Relaxed structures: P4/mbm RbAlF4(001) on F-43m SiC(110)

3 cells of RbAlF4(001) on 6 of SiC(110), with [100] along [1-1-2]; the film is strained by +5.0% and −1.0% in the plane and −0.8% along its normal. The learned potential PET-MAD placed the film on the substrate, for up to three pairs of terminations. DFT then relaxed up to 6 Å on each side of the interface, with the rest of the substrate held and the rest of the film rigid, and the same atoms of each slab alone.

The interface (18 Al, 72 C, 72 F, 18 Rb and 72 Si atoms), relaxed in r2SCAN+rVV10:
252
Lattice="3.0762 4.3503 0 -12.3046 8.7007 0 0 0 50.4" pbc="T T F"
C -0.002 1.129 6.503
C -6.155 5.48 6.503
C -3.079 5.479 6.503
C -0.002 5.479 6.503
C -9.231 9.83 6.503
C -6.155 9.83 6.503
Si -1.542 1.952 6.741
Si -7.694 6.303 6.741
Si -4.618 6.303 6.741
Si -1.542 6.303 6.741
Si -10.77 10.653 6.741
Si -7.694 10.653 6.741
Si -0.001 0.003 7.972
C -4.616 3.291 8.01
C -1.54 3.291 8.01
C 1.536 3.291 8.01
Si -6.154 4.353 7.972
Si -3.077 4.353 7.972
Si -0.001 4.353 7.972
C -10.768 7.641 8.01
C -7.692 7.641 8.01
C -4.616 7.641 8.01
Si -9.23 8.703 7.972
Si -6.154 8.703 7.972
C -0.002 1.085 9.554
Si -1.539 2.173 9.581
Si 1.537 2.173 9.581
C -6.154 5.435 9.554
C -3.078 5.435 9.554
C -0.002 5.435 9.554
Si -7.692 6.523 9.581
Si -4.616 6.523 9.581
Si -1.539 6.523 9.581
C -9.23 9.785 9.554
C -6.154 9.785 9.554
Si -7.692 10.873 9.581
Si -0.001 0.003 11.095
C -4.616 3.267 11.099
C -1.54 3.267 11.099
C 1.536 3.267 11.099
Si -6.153 4.353 11.095
Si -3.077 4.353 11.095
Si -0.001 4.353 11.095
C -10.768 7.617 11.099
C -7.692 7.617 11.099
C -4.616 7.617 11.099
Si -9.229 8.703 11.095
Si -6.153 8.703 11.095
C 0 1.088 12.634
Si -1.538 2.175 12.634
Si 1.538 2.175 12.634
C -6.152 5.438 12.634
C -3.076 5.438 12.634
C 0 5.438 12.634
Si -7.69 6.526 12.634
Si -4.614 6.526 12.634
Si -1.538 6.526 12.634
C -9.229 9.788 12.634
C -6.152 9.788 12.634
Si -7.69 10.876 12.634
Si 0 0 14.172
C -4.614 3.263 14.172
C -1.538 3.263 14.172
C 1.538 3.263 14.172
Si -6.152 4.35 14.172
Si -3.076 4.35 14.172
Si 0 4.35 14.172
C -10.767 7.613 14.172
C -7.69 7.613 14.172
C -4.614 7.613 14.172
Si -9.229 8.701 14.172
Si -6.152 8.701 14.172
C 0 1.088 15.71
Si -1.538 2.175 15.71
Si 1.538 2.175 15.71
C -6.152 5.438 15.71
C -3.076 5.438 15.71
C 0 5.438 15.71
Si -7.69 6.526 15.71
Si -4.614 6.526 15.71
Si -1.538 6.526 15.71
C -9.229 9.788 15.71
C -6.152 9.788 15.71
Si -7.69 10.876 15.71
Si 0 0 17.248
C -4.614 3.263 17.248
C -1.538 3.263 17.248
C 1.538 3.263 17.248
Si -6.152 4.35 17.248
Si -3.076 4.35 17.248
Si 0 4.35 17.248
C -10.767 7.613 17.248
C -7.69 7.613 17.248
C -4.614 7.613 17.248
Si -9.229 8.701 17.248
Si -6.152 8.701 17.248
C 0 1.091 18.788
Si -1.538 2.179 18.792
Si 1.538 2.18 18.792
C -6.152 5.442 18.789
C -3.077 5.44 18.788
C 0 5.442 18.787
Si -7.69 6.53 18.792
Si -4.614 6.529 18.792
Si -1.539 6.529 18.792
C -9.229 9.791 18.789
C -6.152 9.792 18.786
Si -7.691 10.88 18.792
C -1.537 3.254 20.33
C 1.539 3.255 20.331
Si -3.077 4.341 20.315
Si 0 4.344 20.314
C -7.689 7.606 20.33
C -4.614 7.604 20.331
C -1.54 7.603 20.331
Si -9.229 8.694 20.318
Si -6.151 8.695 20.311
Si -3.077 8.694 20.317
C -7.69 11.954 20.331
Si -9.227 13.045 20.317
C 0.002 1.115 21.885
Si -1.536 2.179 21.922
Si 1.538 2.182 21.921
C -6.151 5.466 21.886
C -3.079 5.458 21.886
C -0.001 5.469 21.88
Si -7.688 6.533 21.922
Si -4.613 6.528 21.923
Si -1.543 6.526 21.921
C -9.23 9.816 21.886
C -6.149 9.82 21.876
Si -7.691 10.88 21.924
Si -6.145 8.493 23.147
Si -3.079 4.129 23.169
Si -0.003 4.153 23.167
Si -9.231 8.496 23.177
Si -3.076 8.5 23.179
Si -9.224 12.849 23.178
C -4.62 3.285 23.402
C -1.535 3.295 23.395
C 1.536 3.304 23.392
C -10.767 7.642 23.398
C -4.611 7.644 23.398
C -7.686 7.654 23.392
Rb -2.777 5.998 26.482
Rb 1.269 2.942 26.575
Rb -6.907 8.785 26.605
F -0.237 0.778 27.231
F -4.367 3.803 27.239
F -0.774 4.465 27.225
F -8.458 6.628 27.274
F -4.866 7.324 27.293
F -8.967 10.22 27.288
Al -0.261 0.816 28.988
F -0.727 2.604 28.973
Al -4.345 3.74 28.994
F -2.599 4.361 28.995
Al -0.769 4.46 28.986
F 1.066 4.56 28.986
F -0.79 6.311 28.968
Al -8.454 6.619 29.025
Al -4.857 7.346 29.047
F -3.02 7.46 29.022
F -4.897 9.193 29.028
F -10.811 10.123 29.03
Al -8.973 10.241 29.044
F -7.134 10.351 29.048
F -9.013 12.084 29.037
F -4.841 5.508 29.083
F -6.701 7.243 29.052
F -8.938 8.395 29.062
F -0.279 0.835 30.746
F -0.762 4.458 30.741
F -4.326 3.699 30.753
F -8.453 6.606 30.781
F -4.848 7.372 30.798
F -8.979 10.25 30.795
Rb -2.3 2.274 32.116
Rb 1.288 3 32.116
Rb -6.402 5.174 32.116
Rb -2.813 5.9 32.116
Rb -10.504 8.075 32.116
Rb -6.915 8.8 32.116
F -0.248 0.827 33.454
F -4.35 3.727 33.454
F -0.761 4.45 33.454
F -8.451 6.628 33.454
F -4.862 7.351 33.454
F -8.964 10.251 33.454
Al -0.248 0.826 35.208
F -0.807 2.591 35.209
Al -4.35 3.726 35.208
F -2.612 4.396 35.209
Al -0.761 4.451 35.208
F 1.089 4.508 35.209
F -4.909 5.491 35.209
F -0.716 6.312 35.208
Al -8.451 6.627 35.208
F -6.713 7.296 35.209
Al -4.863 7.352 35.208
F -3.013 7.408 35.209
F -9.01 8.392 35.209
F -4.818 9.212 35.208
F -10.815 10.196 35.209
Al -8.965 10.252 35.208
F -7.114 10.308 35.209
F -8.919 12.112 35.208
F -0.249 0.825 36.961
F -4.35 3.725 36.961
F -0.761 4.452 36.961
F -8.452 6.626 36.961
F -4.863 7.352 36.961
F -8.964 10.252 36.961
Rb -2.3 2.274 38.301
Rb 1.288 3 38.301
Rb -6.402 5.174 38.301
Rb -2.813 5.9 38.301
Rb -10.504 8.075 38.301
Rb -6.915 8.8 38.301
F -0.249 0.827 39.661
F -4.351 3.727 39.661
F -0.771 4.448 39.679
F -8.452 6.627 39.661
F -4.873 7.348 39.679
F -8.974 10.249 39.679
Al -0.254 0.824 41.414
F -0.764 2.592 41.425
Al -4.356 3.724 41.414
F -2.604 4.309 41.429
Al -0.767 4.449 41.437
F 1.069 4.588 41.416
F -4.866 5.492 41.425
F -0.771 6.306 41.423
Al -8.457 6.624 41.414
F -6.705 7.209 41.429
Al -4.869 7.349 41.437
F -3.033 7.488 41.416
F -8.967 8.393 41.425
F -4.872 9.206 41.423
F -10.807 10.109 41.429
Al -8.97 10.249 41.437
F -7.134 10.388 41.416
F -8.974 12.106 41.423
F -0.264 0.821 43.176
F -4.365 3.721 43.176
F -0.766 4.449 43.196
F -8.467 6.621 43.176
F -4.867 7.349 43.196
F -8.969 10.249 43.196
Rb -2.309 2.277 43.925
Rb -6.411 5.177 43.925
Rb -10.512 8.077 43.925

The strained slab of P4/mbm RbAlF4(001) alone (18 Al, 72 F and 18 Rb atoms), relaxed in r2SCAN+rVV10:
108
Lattice="3.0762 4.3503 0 -12.3046 8.7007 0 0 0 30.72" pbc="T T F"
Rb 1.294 3.003 6.657
Rb -2.808 5.904 6.656
Rb -6.909 8.804 6.657
F -0.249 0.831 7.392
F -4.351 3.732 7.392
F -0.76 4.448 7.411
F -8.452 6.632 7.392
F -4.862 7.348 7.411
F -8.963 10.248 7.411
Al -0.248 0.827 9.146
Al -4.349 3.727 9.146
Al -8.451 6.628 9.146
F -0.733 2.605 9.174
F -2.599 4.35 9.164
Al -0.761 4.452 9.168
F 1.078 4.555 9.162
F -4.835 5.505 9.174
F -0.789 6.3 9.164
F -6.701 7.251 9.164
Al -4.862 7.353 9.168
F -3.024 7.455 9.162
F -8.937 8.405 9.174
F -4.89 9.2 9.164
F -10.802 10.151 9.164
Al -8.964 10.253 9.168
F -7.125 10.356 9.162
F -8.992 12.1 9.164
F -0.247 0.823 10.905
F -4.348 3.723 10.905
F -0.76 4.455 10.922
F -8.45 6.623 10.905
F -4.862 7.356 10.922
F -8.963 10.256 10.922
Rb -2.296 2.276 12.266
Rb 1.293 3.002 12.266
Rb -6.397 5.176 12.266
Rb -2.808 5.902 12.266
Rb -10.499 8.077 12.266
Rb -6.91 8.802 12.266
F -0.244 0.829 13.605
F -4.345 3.729 13.605
F -0.756 4.452 13.605
F -8.447 6.63 13.605
F -4.858 7.353 13.605
F -8.96 10.253 13.605
Al -0.244 0.828 15.358
F -0.803 2.593 15.359
Al -4.345 3.728 15.358
F -2.607 4.397 15.359
Al -0.757 4.453 15.358
F 1.094 4.51 15.359
F -4.904 5.493 15.359
F -0.712 6.314 15.358
Al -8.447 6.628 15.358
F -6.708 7.298 15.359
Al -4.858 7.353 15.358
F -3.008 7.41 15.359
F -9.006 8.394 15.359
F -4.813 9.214 15.358
F -10.81 10.198 15.359
Al -8.96 10.254 15.358
F -7.109 10.31 15.359
F -8.915 12.114 15.358
F -0.244 0.827 17.112
F -4.346 3.728 17.112
F -0.756 4.454 17.112
F -8.447 6.628 17.112
F -4.858 7.354 17.112
F -8.96 10.254 17.112
Rb -2.296 2.276 18.451
Rb 1.293 3.002 18.451
Rb -6.397 5.176 18.451
Rb -2.808 5.902 18.451
Rb -10.499 8.077 18.451
Rb -6.91 8.802 18.451
F -0.245 0.829 19.811
F -4.346 3.729 19.811
F -0.767 4.45 19.83
F -8.448 6.629 19.811
F -4.868 7.35 19.83
F -8.97 10.251 19.83
Al -0.25 0.826 21.565
F -0.759 2.594 21.576
Al -4.351 3.726 21.565
F -2.599 4.311 21.579
Al -0.762 4.451 21.588
F 1.074 4.59 21.566
F -4.861 5.494 21.576
F -0.766 6.308 21.574
Al -8.453 6.626 21.565
F -6.701 7.211 21.579
Al -4.864 7.351 21.588
F -3.028 7.49 21.566
F -8.963 8.395 21.576
F -4.868 9.208 21.574
F -10.802 10.111 21.579
Al -8.966 10.251 21.588
F -7.129 10.39 21.566
F -8.969 12.108 21.574
F -0.259 0.823 23.326
F -4.361 3.723 23.326
F -0.761 4.451 23.347
F -8.462 6.623 23.326
F -4.863 7.351 23.347
F -8.964 10.251 23.347
Rb -2.305 2.279 24.075
Rb -6.406 5.179 24.075
Rb -10.508 8.079 24.075
